Relaxed structures from a DFT study of these cases:
- Ba4Zr3O10 (I4/mmm)
- Ruddlesden-Popper Ba4Zr3O10; stress-free
- perovskite BaZrO3; stress-free
- rock-salt BaO; stress-free

They can include metastable forms, forms that only their symmetry keeps from distorting, and reference structures, such as a clean host or a free molecule. Many lattices were held, and may come from another functional. Learned potentials proposed many of the starting structures, and made any amorphous part.

A crystal, started in the Ruddlesden–Popper n = 3 structure (Ba4Zr3O10), relaxed in PBEsol with the lattice free:
{"group": "Cmce", "cell": {"a": 5.909, "b": 29.983, "c": 5.921}, "sites": [["Ba", "8f", 0, 0.069, 0.9997], ["Ba", "8f", 0, 0.2037, 0.0052], ["O", "8e", 0.25, 0.0034, 0.25], ["O", "8e", 0.25, 0.1361, 0.25], ["O", "8e", 0.25, 0.1423, 0.75], ["O", "8f", 0, 0.0696, 0.5243], ["O", "8f", 0, 0.2094, 0.4766], ["Zr", "4b", 0, 0, 0.5], ["Zr", "8f", 0, 0.1401, 0.5004]]}

A crystal, started in the Ruddlesden–Popper n = 3 structure (Ba4Zr3O10), relaxed in r2SCAN+rVV10 with the lattice free:
{"group": "I4/mmm", "cell": {"a": 4.193, "c": 30.173}, "sites": [["Ba", "4e", 0, 0, 0.2962], ["Ba", "4e", 0, 0, 0.4311], ["O", "4c", 0, 0.5, 0], ["O", "4e", 0, 0, 0.0695], ["O", "4e", 0, 0, 0.2091], ["O", "8g", 0, 0.5, 0.1389], ["Zr", "2a", 0, 0, 0], ["Zr", "4e", 0, 0, 0.1399]]}

A crystal, started in the Ruddlesden–Popper n = 3 structure (Ba4Zr3O10), relaxed in LDA with the lattice free:
{"group": "Cmce", "cell": {"a": 5.86, "b": 29.73, "c": 5.879}, "sites": [["Ba", "8f", 0, 0.0691, 0.9998], ["Ba", "8f", 0, 0.2038, 0.0055], ["O", "8e", 0.25, 0.0042, 0.25], ["O", "8e", 0.25, 0.1355, 0.25], ["O", "8e", 0.25, 0.1428, 0.75], ["O", "8f", 0, 0.0697, 0.5293], ["O", "8f", 0, 0.2095, 0.4729], ["Zr", "4b", 0, 0, 0.5], ["Zr", "8f", 0, 0.1401, 0.5004]]}
